Relaxed structures: Cr(110) on ZrSiO4(101) (zircon structure)

The metal film is strained to fit the substrate, and the learned potential PET-MAD placed it. DFT then relaxed the substrate's upper half and the film's two nearest planes, with the rest of the film rigid.

The substrate's slab alone (64 O, 16 Si and 16 Zr atoms), relaxed in r2SCAN+rVV10:
96
Lattice="-7.1605 5.308 0 -7.8695 -10.616 0 0 0 26.0871" pbc="T T F"
O -11.617 -7.406 5.5
O -6.069 -7.406 5.5
O -10.062 -5.309 5.5
O -4.514 -5.309 5.5
O -7.682 -2.098 5.5
O -2.135 -2.098 5.5
O -6.127 -0.001 5.5
O -0.579 -0.001 5.5
Zr -7.062 -9.158 5.588
Zr -8.674 -3.85 5.588
Zr -3.127 -3.85 5.588
Zr -4.74 1.458 5.588
O -8.685 -7.955 5.89
O -10.297 -2.647 5.89
O -4.75 -2.647 5.89
O -6.363 2.661 5.89
Si -11.316 -6.004 6.243
Si -5.768 -6.004 6.243
Si -7.381 -0.696 6.243
Si -1.833 -0.696 6.243
O -12.656 -5.011 6.271
O -7.108 -5.011 6.271
O -8.721 0.297 6.271
O -3.173 0.297 6.271
Si -8.624 -8 7.475
Si -10.237 -2.692 7.475
Si -4.689 -2.692 7.475
Si -6.302 2.616 7.475
O -7.294 -8.987 7.636
O -8.907 -3.679 7.636
O -3.359 -3.679 7.636
O -4.972 1.629 7.636
O -11.191 -6.097 7.909
O -5.643 -6.097 7.909
O -7.256 -0.789 7.909
O -1.709 -0.789 7.909
O -9.901 -8.579 8.271
O -8.441 -6.611 8.271
O -11.514 -3.271 8.271
O -5.966 -3.271 8.271
O -10.054 -1.303 8.271
O -4.507 -1.303 8.271
O -7.579 2.037 8.271
O -6.119 4.005 8.271
Zr -12.934 -4.805 8.592
Zr -7.386 -4.805 8.592
Zr -8.999 0.503 8.592
Zr -3.452 0.503 8.592
Zr -10.242 -6.801 9.66
Zr -11.855 -1.493 9.66
Zr -6.308 -1.493 9.66
Zr -7.92 3.815 9.66
O -14.704 -5.02 9.989
O -9.156 -5.02 9.989
O -13.243 -3.05 9.989
O -7.695 -3.05 9.989
O -10.769 0.288 9.989
O -5.221 0.288 9.989
O -9.308 2.258 9.989
O -3.76 2.258 9.989
O -11.956 -5.53 10.377
O -6.408 -5.53 10.377
O -8.021 -0.222 10.377
O -2.474 -0.222 10.377
O -8.701 -7.944 10.63
O -10.313 -2.636 10.63
O -4.766 -2.636 10.63
O -6.379 2.672 10.63
Si -7.369 -8.931 10.777
Si -8.981 -3.623 10.777
Si -3.434 -3.623 10.777
Si -5.047 1.685 10.777
O -10.494 -6.615 12.004
O -4.946 -6.615 12.004
O -6.559 -1.307 12.004
O -1.011 -1.307 12.004
Si -11.829 -5.625 12.053
Si -6.281 -5.625 12.053
Si -7.894 -0.317 12.053
Si -2.346 -0.317 12.053
O -7.302 -8.981 12.363
O -8.914 -3.673 12.363
O -3.367 -3.673 12.363
O -4.98 1.635 12.363
Zr -8.923 -7.779 12.671
Zr -10.536 -2.471 12.671
Zr -4.988 -2.471 12.671
Zr -6.601 2.837 12.671
O -13.085 -6.32 12.787
O -7.537 -6.32 12.787
O -11.529 -4.222 12.787
O -5.981 -4.222 12.787
O -9.15 -1.012 12.787
O -3.602 -1.012 12.787
O -7.594 1.086 12.787
O -2.046 1.086 12.787

The strained film alone (72 Cr atoms), relaxed in r2SCAN+rVV10:
72
Lattice="-7.1605 5.308 0 -7.8695 -10.616 0 0 0 26.0871" pbc="T T F"
Cr -7.379 -8.794 15.115
Cr -11.436 -7.615 15.115
Cr -8.931 -6.73 15.115
Cr -6.426 -5.845 15.115
Cr -12.988 -5.551 15.115
Cr -3.921 -4.961 15.115
Cr -10.483 -4.666 15.115
Cr -7.978 -3.781 15.115
Cr -5.473 -2.897 15.115
Cr -12.034 -2.602 15.115
Cr -2.967 -2.012 15.115
Cr -9.529 -1.717 15.115
Cr -7.024 -0.832 15.115
Cr -4.519 0.052 15.115
Cr -2.014 0.937 15.115
Cr -8.576 1.232 15.115
Cr -6.071 2.116 15.115
Cr -7.623 4.181 15.115
Cr -7.855 -10.269 17.179
Cr -9.407 -8.204 17.179
Cr -6.902 -7.32 17.179
Cr -10.959 -6.14 17.179
Cr -8.454 -5.255 17.179
Cr -5.949 -4.371 17.179
Cr -12.511 -4.076 17.179
Cr -3.444 -3.486 17.179
Cr -10.006 -3.191 17.179
Cr -7.501 -2.307 17.179
Cr -4.996 -1.422 17.179
Cr -11.558 -1.127 17.179
Cr -2.491 -0.537 17.179
Cr -9.053 -0.242 17.179
Cr -6.548 0.642 17.179
Cr -4.043 1.527 17.179
Cr -8.099 2.706 17.179
Cr -5.594 3.591 17.179
Cr -7.379 -8.794 19.252
Cr -11.436 -7.615 19.252
Cr -8.931 -6.73 19.251
Cr -6.426 -5.845 19.252
Cr -12.988 -5.55 19.251
Cr -3.921 -4.961 19.251
Cr -10.482 -4.666 19.252
Cr -7.977 -3.781 19.251
Cr -5.472 -2.896 19.252
Cr -12.034 -2.601 19.251
Cr -2.967 -2.012 19.251
Cr -9.529 -1.717 19.252
Cr -7.024 -0.832 19.251
Cr -4.519 0.052 19.252
Cr -2.014 0.937 19.251
Cr -8.576 1.232 19.252
Cr -6.071 2.117 19.251
Cr -7.623 4.181 19.252
Cr -7.855 -10.269 21.334
Cr -9.407 -8.204 21.334
Cr -6.902 -7.32 21.334
Cr -10.959 -6.14 21.334
Cr -8.454 -5.255 21.334
Cr -5.949 -4.371 21.334
Cr -12.511 -4.076 21.334
Cr -3.444 -3.486 21.334
Cr -10.006 -3.191 21.334
Cr -7.501 -2.307 21.334
Cr -4.996 -1.422 21.334
Cr -11.558 -1.127 21.334
Cr -2.491 -0.537 21.334
Cr -9.053 -0.242 21.334
Cr -6.548 0.642 21.334
Cr -4.043 1.527 21.334
Cr -8.099 2.706 21.334
Cr -5.594 3.591 21.334
